Relaxed structures from a DFT study of a Si dangling bond (backed by three O) near the interface of SiO2 on Si(001) (model 2)

They can include metastable forms and reference structures, such as a clean host or a free molecule. Learned potentials proposed many of the starting structures, and made any amorphous part.

A reaction's end (H7O84Si167, charge +1), relaxed in r2SCAN:
258
Lattice="12.1738 0 0 0 12.1738 0 0.0833 -0.0539 29.9199" pbc="T T T"
H 12.12 8.178 0.051
Si 9.071 6.957 0.218
Si 7.031 10.753 0.539
Si 4.107 5.249 0.67
O 7.851 7.942 0.66
Si 0.934 0.409 0.815
O 8.598 5.582 0.929
H 3.517 1.232 1.116
Si 10.06 3.013 1.078
O 3.857 6.8 1.055
Si 11.167 7.758 1.094
O 2.043 11.423 1.138
Si 4.902 1.76 1.221
Si 0.025 4.1 1.212
Si 10.91 11.646 1.258
Si 7.313 8.845 1.94
O 2.982 9.1 1.882
Si 6.143 0.056 2.211
Si 8.733 4.59 2.227
Si 1.132 2.337 2.293
Si 4.734 3.759 2.372
Si 3.537 7.651 2.413
Si 9.917 1.156 2.473
Si 12.055 6.067 2.462
Si 10.992 9.658 2.465
Si 2.51 10.565 2.451
Si 6.738 4.271 3.532
Si 5.585 8 3.504
Si 7.928 0.662 3.631
Si 9.03 9.189 3.619
Si 4.35 11.495 3.613
Si 2.953 3.004 3.679
Si 1.795 6.675 3.704
Si 10.272 5.456 3.817
Si 0.635 10.224 3.827
Si 11.644 1.813 3.869
Si 6.128 6.125 4.893
Si 3.674 1.161 4.974
Si 7.306 2.476 4.989
Si 9.636 7.348 5.041
Si 4.936 9.712 5.014
Si 8.489 10.994 5.015
Si 2.389 4.837 5.051
Si 0.045 12.107 5.126
Si 10.97 3.654 5.156
Si 1.219 8.429 5.166
Si 5.484 1.827 6.348
Si 4.289 5.477 6.306
Si 1.891 0.561 6.416
Si 9.11 3.031 6.424
Si 7.854 6.7 6.402
Si 11.498 7.885 6.43
Si 3.1 9.091 6.402
Si 6.702 10.357 6.403
Si 10.333 11.538 6.401
Si 0.614 4.268 6.484
Si 6.093 0.009 7.737
Si 4.879 3.656 7.714
Si 3.678 7.268 7.744
Si 9.736 1.19 7.761
Si 1.247 2.395 7.77
Si 8.498 4.87 7.763
Si 12.139 6.086 7.816
Si 7.277 8.527 7.766
Si 10.934 9.725 7.779
Si 2.48 10.917 7.773
Si 7.918 0.58 9.111
Si 11.582 1.774 9.117
Si 3.065 3.034 9.114
Si 6.686 4.245 9.123
Si 1.831 6.71 9.12
Si 5.463 7.912 9.131
Si 9.106 9.115 9.124
Si 0.618 10.328 9.113
Si 4.289 11.568 9.12
Si 10.317 5.456 9.153
Si 3.665 1.2 10.492
Si 7.286 2.385 10.465
Si 10.943 3.594 10.464
Si 2.439 4.869 10.456
Si 6.096 6.093 10.475
Si 9.724 7.311 10.489
Si 1.222 8.53 10.505
Si 4.868 9.752 10.489
Si 8.524 10.941 10.49
Si 12.192 12.129 10.509
Si 9.114 2.956 11.813
Si 0.6 4.245 11.789
Si 4.271 5.475 11.815
Si 6.694 10.361 11.842
Si 1.856 0.561 11.874
Si 5.481 1.788 11.867
Si 7.908 6.722 11.851
Si 11.543 7.931 11.853
Si 3.042 9.179 11.864
Si 10.36 11.498 11.87
Si 1.25 2.437 13.14
Si 8.498 4.818 13.094
Si 12.121 6.063 13.133
Si 3.682 7.326 13.139
Si 9.709 1.131 13.209
Si 4.9 3.651 13.178
Si 7.346 8.591 13.218
Si 10.978 9.714 13.321
Si 2.428 10.938 13.346
Si 6.029 12.12 13.261
Si 11.595 1.794 14.447
Si 1.8 6.729 14.383
Si 3.081 3.032 14.506
Si 6.737 4.265 14.53
Si 10.266 5.423 14.469
Si 5.513 7.941 14.507
Si 7.864 0.516 14.596
Si 9.134 9.148 14.7
Si 4.264 11.494 14.748
Si 0.599 10.332 14.763
Si 2.54 4.973 15.699
Si 10.975 3.598 15.782
Si 6.349 6.194 15.825
Si 7.39 2.44 15.856
Si 9.397 7.103 15.879
Si 12.163 0.139 16.003
Si 3.664 1.272 15.967
Si 1.155 8.338 15.978
Si 4.838 9.549 16.103
Si 8.481 10.971 16.143
O 7.862 6.651 16.453
Si 0.609 4.481 16.961
Si 4.219 6.017 17.044
Si 11.483 7.279 17.132
Si 10.102 0.266 17.218
Si 5.559 1.982 17.205
Si 9.347 2.603 17.18
Si 3.201 8.208 17.301
Si 1.791 0.905 17.351
Si 6.74 9.918 17.519
O 12.116 5.846 17.617
O 5.305 3.3 18.127
H 2.147 11.947 18.246
O 6.049 0.835 18.268
Si 1.45 2.992 18.517
O 11.332 8.082 18.536
O 9.109 3.355 18.664
Si 4.256 4.388 18.719
O 3.001 8.538 18.907
Si 5.951 11.56 18.956
O 2.875 3.596 19.063
O 9.888 10.148 19.205
Si 7.269 8.373 19.345
Si 10.541 11.615 19.339
O 8.822 7.827 19.424
O 6.239 7.114 19.508
Si 10.234 8.616 19.563
O 4.491 11.361 19.611
O 0.451 2.897 19.8
O 12.069 11.653 19.873
O 4.867 4.926 20.121
Si 8.922 3.281 20.26
O 7.002 11.683 20.269
Si 2.927 8.332 20.513
O 9.644 0.074 20.61
O 7.863 2.036 20.566
H 7.06 9.201 20.558
Si 8.135 0.5 20.674
Si 5.361 6.361 20.667
O 2.322 0.042 20.826
O 1.427 7.922 20.95
O 10.295 2.874 20.986
O 8.243 4.541 20.994
O 4.056 7.267 21.008
O 10.949 8.638 21
Si 3.639 11.273 20.984
Si 11.893 2.737 21.218
O 3.236 9.74 21.236
Si 0.75 12.087 21.199
Si 12.186 7.891 21.737
O 0.123 1.279 21.786
O 11.722 6.347 21.801
O 6.301 6.017 21.953
O 4.572 11.745 22.209
O 0.127 3.83 22.31
Si 7.334 4.822 22.334
O 0.655 10.943 22.302
H 7.942 12.068 22.507
H 7.912 0.66 22.583
O 6.591 3.429 22.745
Si 12.025 5.275 22.96
O 0.099 8.605 23.199
O 8.255 5.237 23.599
Si 12.222 10.183 23.578
O 4.971 1.585 23.744
O 1.173 5.782 23.711
Si 4.591 0.019 23.763
O 10.713 10.748 23.788
O 10.825 5.297 24.023
Si 6.116 2.654 24.095
O 3.136 11.913 24.403
Si 9.437 4.799 24.632
O 5.722 11.4 24.584
O 7.364 1.822 24.747
O 9.551 3.182 24.737
O 8.204 10.681 24.721
O 6.347 8.883 24.942
O 0.967 10.48 24.88
O 3.263 5.211 25.002
O 5.635 6.351 24.959
Si 9.733 11.095 25.034
O 5.527 3.746 25.107
O 9.681 0.543 25.219
Si 1.678 5.402 25.186
Si 6.733 10.4 25.337
Si 8.841 1.916 25.443
Si 4.763 5.102 25.512
Si 2.392 10.976 25.492
O 0.994 3.977 25.595
Si 6.068 7.607 25.881
O 3.333 9.716 25.866
O 9.216 5.466 26.087
O 1.306 6.623 26.186
O 10.284 10.162 26.223
O 2.935 2.474 26.544
O 7.4 7.262 26.725
O 0.467 1.559 26.803
Si 1.394 2.913 26.761
O 4.868 7.915 26.916
O 2.16 11.758 26.88
O 8.722 2.217 27.016
O 6.684 10.562 26.959
O 4.74 5.169 27.125
H 3.63 2.629 27.194
Si 8.289 6.036 27.289
Si 3.743 9.005 27.276
O 12.025 8.502 27.478
Si 1.105 7.434 27.58
Si 11.129 9.868 27.567
Si 0.905 0.233 27.663
O 7.312 4.825 27.764
O 12.002 11.213 27.814
O 2.434 8.31 27.915
O 5.446 2.924 28.082
O 1.151 3.696 28.136
Si 5.78 4.516 28.165
O 5.514 0.305 28.252
O 4.433 10.064 28.3
Si 5.846 10.879 28.351
O 9.282 0.15 28.485
Si 8.867 1.716 28.538
O 9.166 6.601 28.528
O 0.934 6.282 28.721
O 10.011 9.787 28.759
Si 5.863 1.678 29.049
O 1.268 0.738 29.159
O 7.457 1.816 29.314
Si 1.319 4.789 29.294
O 9.877 2.652 29.382
O 5.5 5.132 29.621
Si 9.396 11.095 29.582
O 2.891 4.718 29.742

A reaction's end (H7O84Si167, charge +1), relaxed in r2SCAN:
258
Lattice="12.1738 0 0 0 12.1738 0 0.0833 -0.0539 29.9199" pbc="T T T"
H 12.122 8.186 0.057
Si 9.071 6.954 0.211
Si 7.033 10.749 0.546
Si 4.111 5.246 0.661
O 7.85 7.933 0.663
Si 0.938 0.407 0.814
O 8.606 5.572 0.914
O 3.859 6.796 1.049
H 3.523 1.234 1.104
Si 10.063 3.008 1.084
Si 11.166 7.757 1.093
O 2.046 11.42 1.136
Si 4.908 1.761 1.218
Si 0.025 4.094 1.222
Si 10.913 11.643 1.256
Si 7.315 8.84 1.942
O 2.983 9.097 1.878
Si 6.144 0.055 2.213
Si 8.735 4.591 2.223
Si 1.135 2.332 2.297
Si 4.739 3.76 2.367
Si 3.538 7.647 2.407
Si 2.512 10.561 2.45
Si 9.919 1.15 2.475
Si 12.055 6.067 2.462
Si 10.992 9.656 2.466
Si 6.741 4.273 3.53
Si 5.584 7.998 3.503
Si 7.929 0.662 3.633
Si 9.03 9.188 3.621
Si 4.35 11.494 3.612
Si 2.958 3.005 3.677
Si 1.796 6.675 3.702
Si 10.271 5.458 3.816
Si 0.635 10.222 3.826
Si 11.644 1.81 3.871
Si 6.128 6.125 4.893
Si 3.675 1.161 4.973
Si 7.306 2.477 4.987
Si 2.389 4.837 5.048
Si 9.637 7.348 5.042
Si 4.935 9.712 5.014
Si 8.488 10.993 5.017
Si 0.044 12.105 5.127
Si 10.968 3.654 5.153
Si 1.22 8.429 5.166
Si 5.484 1.827 6.347
Si 4.289 5.477 6.304
Si 1.89 0.561 6.416
Si 9.109 3.032 6.422
Si 7.854 6.701 6.402
Si 11.498 7.885 6.431
Si 3.1 9.092 6.402
Si 6.7 10.358 6.404
Si 10.331 11.538 6.403
Si 0.614 4.268 6.481
Si 6.089 0.01 7.738
Si 4.877 3.656 7.712
Si 3.677 7.268 7.742
Si 9.732 1.191 7.761
Si 1.245 2.397 7.768
Si 8.496 4.87 7.762
Si 12.139 6.085 7.815
Si 7.277 8.528 7.766
Si 10.933 9.725 7.78
Si 2.477 10.917 7.773
Si 7.913 0.582 9.111
Si 11.579 1.776 9.115
Si 3.062 3.037 9.113
Si 6.683 4.244 9.121
Si 1.83 6.71 9.118
Si 5.463 7.91 9.128
Si 9.105 9.117 9.126
Si 0.616 10.328 9.116
Si 4.284 11.571 9.121
Si 10.315 5.456 9.152
Si 3.658 1.205 10.493
Si 7.279 2.386 10.467
Si 10.938 3.595 10.464
Si 2.437 4.872 10.457
Si 6.093 6.09 10.472
Si 9.721 7.31 10.488
Si 1.219 8.526 10.506
Si 4.864 9.75 10.482
Si 8.521 10.945 10.491
Si 12.189 12.133 10.509
Si 9.11 2.955 11.813
Si 0.595 4.25 11.788
Si 4.27 5.476 11.818
Si 7.905 6.717 11.846
Si 6.687 10.362 11.835
Si 1.849 0.57 11.876
Si 5.473 1.793 11.871
Si 11.538 7.926 11.855
Si 3.042 9.178 11.859
Si 10.359 11.505 11.871
Si 1.24 2.448 13.146
Si 8.495 4.815 13.095
Si 12.109 6.058 13.142
Si 3.68 7.328 13.14
Si 9.71 1.138 13.216
Si 4.892 3.655 13.188
Si 7.337 8.586 13.203
Si 10.975 9.716 13.312
Si 2.431 10.94 13.332
Si 6.023 12.12 13.256
Si 1.793 6.73 14.378
Si 11.589 1.817 14.465
Si 3.067 3.043 14.518
Si 6.738 4.261 14.535
Si 10.255 5.408 14.484
Si 5.511 7.948 14.509
Si 7.86 0.504 14.588
Si 9.125 9.138 14.676
Si 0.606 10.337 14.741
Si 4.257 11.499 14.745
Si 2.512 4.983 15.716
Si 10.95 3.601 15.842
Si 6.345 6.197 15.822
Si 7.385 2.423 15.852
Si 9.387 7.106 15.866
Si 12.176 0.135 15.979
Si 3.656 1.276 15.969
Si 1.157 8.35 15.96
Si 4.845 9.566 16.105
Si 8.474 10.945 16.122
O 7.855 6.657 16.453
Si 0.575 4.537 17.005
Si 4.208 6.033 17.037
Si 11.466 7.339 17.116
Si 10.126 0.191 17.174
Si 5.551 1.985 17.201
Si 9.331 2.499 17.198
Si 1.777 0.929 17.346
Si 3.202 8.226 17.285
Si 6.735 9.951 17.532
O 12.09 5.915 17.66
O 5.291 3.324 18.093
O 6.049 0.879 18.291
H 2.13 11.989 18.263
O 11.282 8.26 18.446
Si 1.434 3.019 18.527
Si 4.246 4.4 18.705
O 9.029 3.103 18.754
O 3.008 8.548 18.894
Si 6.012 11.61 19
O 2.868 3.609 19.069
Si 7.268 8.389 19.337
Si 10.496 11.669 19.343
O 8.822 7.84 19.398
O 9.79 10.214 19.392
O 6.259 7.107 19.516
Si 10.209 8.669 19.561
O 4.53 11.381 19.621
O 0.451 2.894 19.822
O 12.039 11.673 19.868
O 4.883 4.913 20.111
Si 8.951 3.218 20.34
O 7.046 11.738 20.275
O 9.63 0.336 20.461
Si 2.937 8.334 20.496
H 7.057 9.204 20.559
Si 5.36 6.356 20.651
O 2.32 0.019 20.812
O 7.841 2.024 20.934
O 1.44 7.915 20.93
O 8.221 4.507 20.985
O 4.057 7.256 20.991
O 10.96 8.577 20.974
Si 3.654 11.271 20.973
Si 8.16 0.342 21.088
O 10.332 2.948 21.08
O 3.258 9.734 21.224
Si 0.746 12.07 21.184
Si 11.935 2.731 21.259
H 7.199 2.465 21.629
Si 12.202 7.861 21.717
O 0.143 1.263 21.805
O 11.765 6.308 21.775
O 6.28 5.992 21.96
O 4.568 11.738 22.216
Si 7.332 4.829 22.328
O 0.65 10.915 22.28
O 0.209 3.809 22.353
H 8.1 0.047 22.516
O 6.628 3.342 22.668
Si 12.042 5.261 22.961
O 0.101 8.579 23.178
O 8.213 5.186 23.623
Si 12.224 10.158 23.561
O 4.972 1.574 23.74
O 1.147 5.812 23.748
Si 4.597 -0.002 23.769
O 10.716 10.722 23.779
O 10.792 5.284 23.967
Si 6.124 2.619 24.097
O 3.144 11.897 24.412
Si 9.438 4.772 24.632
O 5.73 11.412 24.613
O 9.566 3.159 24.728
O 7.363 1.836 24.779
O 8.214 10.643 24.764
O 5.596 6.385 24.937
O 0.976 10.456 24.86
O 5.552 3.8 24.997
O 3.248 5.189 24.99
O 6.321 8.892 24.951
Si 9.741 11.074 25.027
O 9.688 0.522 25.218
Si 1.67 5.402 25.207
Si 8.858 1.895 25.445
Si 6.736 10.398 25.354
Si 4.755 5.116 25.479
Si 2.389 10.957 25.491
O 0.975 3.979 25.605
Si 6.052 7.614 25.885
O 3.326 9.7 25.885
O 9.226 5.452 26.08
O 1.327 6.617 26.22
O 10.318 10.154 26.217
O 2.928 2.489 26.54
O 7.396 7.24 26.698
O 0.46 1.554 26.81
Si 1.381 2.912 26.768
O 4.872 7.909 26.947
O 2.149 11.752 26.872
O 8.751 2.212 27.015
O 6.682 10.548 26.979
O 4.756 5.146 27.089
H 3.61 2.61 27.211
Si 8.29 6.027 27.278
Si 3.743 9 27.299
O 12.033 8.496 27.495
Si 1.111 7.43 27.609
Si 11.135 9.862 27.575
Si 0.903 0.228 27.668
O 7.319 4.812 27.752
O 12.005 11.207 27.836
O 2.439 8.305 27.949
O 5.449 2.913 28.067
O 1.14 3.692 28.143
Si 5.784 4.505 28.147
O 5.516 0.3 28.257
O 4.428 10.066 28.318
Si 5.845 10.874 28.365
O 9.283 0.144 28.487
Si 8.878 1.712 28.539
O 9.159 6.602 28.517
O 0.929 6.277 28.746
O 10.006 9.78 28.756
Si 5.87 1.676 29.046
O 1.277 0.738 29.16
O 7.464 1.821 29.305
Si 1.316 4.781 29.306
O 9.886 2.645 29.387
O 5.493 5.131 29.596
Si 9.397 11.089 29.584
O 2.892 4.708 29.739

A reaction's end (H7O84Si167, charge +1), relaxed in r2SCAN:
258
Lattice="12.1738 0 0 0 12.1738 0 0.0833 -0.0539 29.9199" pbc="T T T"
H 12.118 8.178 0.051
Si 9.069 6.957 0.218
Si 7.03 10.753 0.539
Si 4.106 5.249 0.67
O 7.85 7.942 0.659
Si 0.932 0.409 0.815
O 8.596 5.582 0.929
H 3.516 1.232 1.116
Si 10.059 3.014 1.078
O 3.855 6.8 1.055
Si 11.165 7.758 1.094
O 2.041 11.423 1.138
Si 4.901 1.76 1.221
Si 0.023 4.1 1.212
Si 10.908 11.646 1.258
Si 7.312 8.845 1.939
O 2.98 9.1 1.882
Si 6.141 0.056 2.211
Si 8.731 4.59 2.227
Si 1.13 2.337 2.293
Si 4.732 3.759 2.372
Si 3.535 7.651 2.412
Si 9.916 1.156 2.473
Si 12.053 6.067 2.462
Si 10.991 9.658 2.465
Si 2.509 10.565 2.451
Si 6.737 4.271 3.532
Si 5.583 8 3.503
Si 7.926 0.662 3.631
Si 9.029 9.188 3.619
Si 4.349 11.495 3.613
Si 2.952 3.004 3.679
Si 1.793 6.675 3.704
Si 10.27 5.456 3.817
Si 0.633 10.224 3.827
Si 11.642 1.813 3.869
Si 6.126 6.124 4.893
Si 3.673 1.161 4.974
Si 7.304 2.476 4.989
Si 9.635 7.348 5.041
Si 4.934 9.712 5.014
Si 8.488 10.994 5.014
Si 2.388 4.837 5.051
Si 0.043 12.107 5.126
Si 10.968 3.654 5.156
Si 1.217 8.429 5.166
Si 5.483 1.826 6.348
Si 4.288 5.476 6.306
Si 1.89 0.56 6.416
Si 9.108 3.031 6.424
Si 7.853 6.7 6.402
Si 11.496 7.884 6.43
Si 3.099 9.091 6.402
Si 6.701 10.357 6.402
Si 10.331 11.538 6.401
Si 0.613 4.267 6.484
Si 6.091 0.008 7.737
Si 4.878 3.656 7.714
Si 3.676 7.268 7.744
Si 9.734 1.19 7.761
Si 1.246 2.395 7.77
Si 8.497 4.87 7.763
Si 12.138 6.086 7.816
Si 7.276 8.527 7.766
Si 10.933 9.725 7.779
Si 2.478 10.916 7.773
Si 7.917 0.579 9.11
Si 11.58 1.774 9.117
Si 3.064 3.033 9.114
Si 6.684 4.245 9.123
Si 1.829 6.71 9.119
Si 5.462 7.912 9.13
Si 9.105 9.115 9.124
Si 0.617 10.328 9.113
Si 4.288 11.567 9.12
Si 10.315 5.456 9.153
Si 3.664 1.199 10.492
Si 7.285 2.385 10.465
Si 10.941 3.594 10.464
Si 2.438 4.869 10.455
Si 6.095 6.093 10.475
Si 9.723 7.311 10.489
Si 1.221 8.53 10.505
Si 4.867 9.752 10.489
Si 8.523 10.94 10.49
Si 12.191 12.129 10.509
Si 9.113 2.956 11.813
Si 0.598 4.245 11.789
Si 4.269 5.475 11.815
Si 6.693 10.361 11.842
Si 1.855 0.561 11.874
Si 5.48 1.787 11.867
Si 7.907 6.722 11.85
Si 11.541 7.931 11.853
Si 3.041 9.179 11.864
Si 10.359 11.497 11.87
Si 1.249 2.437 13.14
Si 8.498 4.818 13.094
Si 12.12 6.063 13.133
Si 3.681 7.326 13.139
Si 9.709 1.131 13.209
Si 4.899 3.651 13.178
Si 7.345 8.59 13.217
Si 10.977 9.714 13.321
Si 2.427 10.938 13.345
Si 6.029 12.12 13.261
Si 11.594 1.794 14.447
Si 1.798 6.728 14.383
Si 3.08 3.032 14.506
Si 6.736 4.264 14.53
Si 10.265 5.423 14.468
Si 5.513 7.94 14.507
Si 7.864 0.515 14.596
Si 9.133 9.147 14.7
Si 4.263 11.493 14.748
Si 0.599 10.332 14.763
Si 2.539 4.973 15.699
Si 10.974 3.598 15.781
Si 6.348 6.193 15.824
Si 7.39 2.439 15.856
Si 9.396 7.103 15.878
Si 12.162 0.139 16.002
Si 3.663 1.272 15.967
Si 1.155 8.338 15.977
Si 4.837 9.549 16.103
Si 8.481 10.97 16.143
O 7.861 6.651 16.453
Si 0.608 4.481 16.961
Si 4.218 6.017 17.044
Si 11.482 7.28 17.132
Si 10.101 0.266 17.217
Si 5.558 1.982 17.205
Si 9.347 2.603 17.179
Si 3.2 8.208 17.301
Si 1.791 0.906 17.351
Si 6.739 9.918 17.518
O 12.115 5.847 17.617
O 5.304 3.3 18.126
H 2.147 11.948 18.246
O 6.047 0.835 18.268
Si 1.449 2.992 18.517
O 11.332 8.083 18.536
O 9.109 3.355 18.663
Si 4.255 4.388 18.719
O 2.999 8.537 18.907
Si 5.95 11.56 18.956
O 2.874 3.597 19.063
O 9.887 10.148 19.206
Si 7.269 8.373 19.344
Si 10.54 11.615 19.338
O 8.822 7.827 19.424
O 6.239 7.114 19.508
Si 10.233 8.616 19.563
O 4.49 11.361 19.612
O 0.45 2.897 19.8
O 12.069 11.653 19.873
O 4.867 4.926 20.121
Si 8.921 3.282 20.26
O 7.002 11.684 20.268
Si 2.926 8.332 20.513
O 9.643 0.076 20.609
O 7.862 2.037 20.566
H 7.06 9.201 20.558
Si 8.134 0.501 20.673
Si 5.36 6.362 20.667
O 2.321 0.042 20.827
O 10.294 2.875 20.986
O 8.242 4.542 20.993
O 4.055 7.267 21.008
O 1.426 7.921 20.95
O 10.949 8.638 21
Si 3.638 11.273 20.984
Si 11.893 2.737 21.218
O 3.234 9.74 21.235
Si 0.749 12.087 21.199
Si 12.186 7.89 21.737
O 0.121 1.279 21.786
O 11.72 6.347 21.802
O 6.301 6.018 21.953
O 4.571 11.744 22.209
O 0.126 3.829 22.31
Si 7.333 4.823 22.334
O 0.654 10.942 22.302
H 7.929 12.068 22.504
H 7.92 0.66 22.583
O 6.591 3.43 22.745
Si 12.024 5.274 22.96
O 0.099 8.605 23.199
O 8.255 5.238 23.598
Si 12.221 10.182 23.578
O 4.971 1.585 23.743
O 1.173 5.781 23.71
Si 4.59 0.019 23.763
O 10.712 10.748 23.788
O 10.826 5.297 24.024
Si 6.116 2.654 24.095
O 3.135 11.914 24.404
Si 9.436 4.799 24.632
O 5.721 11.4 24.585
O 7.363 1.822 24.747
O 9.55 3.182 24.736
O 8.203 10.681 24.722
O 6.347 8.883 24.942
O 0.967 10.481 24.88
O 3.263 5.212 25.001
O 5.636 6.35 24.959
Si 9.733 11.095 25.034
O 5.526 3.745 25.107
O 9.681 0.543 25.218
Si 1.678 5.402 25.186
Si 6.732 10.399 25.337
Si 8.841 1.915 25.443
Si 4.763 5.102 25.512
Si 2.391 10.976 25.492
O 0.995 3.976 25.594
Si 6.067 7.607 25.881
O 3.332 9.716 25.866
O 9.215 5.465 26.087
O 1.305 6.622 26.186
O 10.284 10.162 26.222
O 2.934 2.47 26.546
O 7.399 7.262 26.726
O 0.466 1.558 26.802
Si 1.394 2.913 26.761
O 4.867 7.915 26.916
O 2.159 11.758 26.881
O 8.721 2.217 27.016
O 6.683 10.561 26.96
O 4.739 5.169 27.125
H 3.631 2.632 27.192
Si 8.288 6.036 27.289
Si 3.742 9.004 27.276
O 12.025 8.502 27.478
Si 1.104 7.433 27.58
Si 11.128 9.868 27.568
Si 0.904 0.233 27.663
O 7.311 4.825 27.764
O 12.001 11.213 27.815
O 2.433 8.309 27.915
O 5.444 2.924 28.082
O 1.149 3.696 28.136
Si 5.779 4.516 28.165
O 5.512 0.304 28.252
O 4.432 10.063 28.3
Si 5.845 10.879 28.351
O 9.281 0.15 28.484
Si 8.865 1.716 28.538
O 9.166 6.6 28.528
O 0.933 6.282 28.722
O 10.01 9.786 28.759
Si 5.861 1.678 29.048
O 1.266 0.739 29.16
O 7.455 1.816 29.313
Si 1.317 4.789 29.294
O 9.875 2.652 29.382
O 5.498 5.132 29.621
Si 9.394 11.095 29.582
O 2.889 4.717 29.742
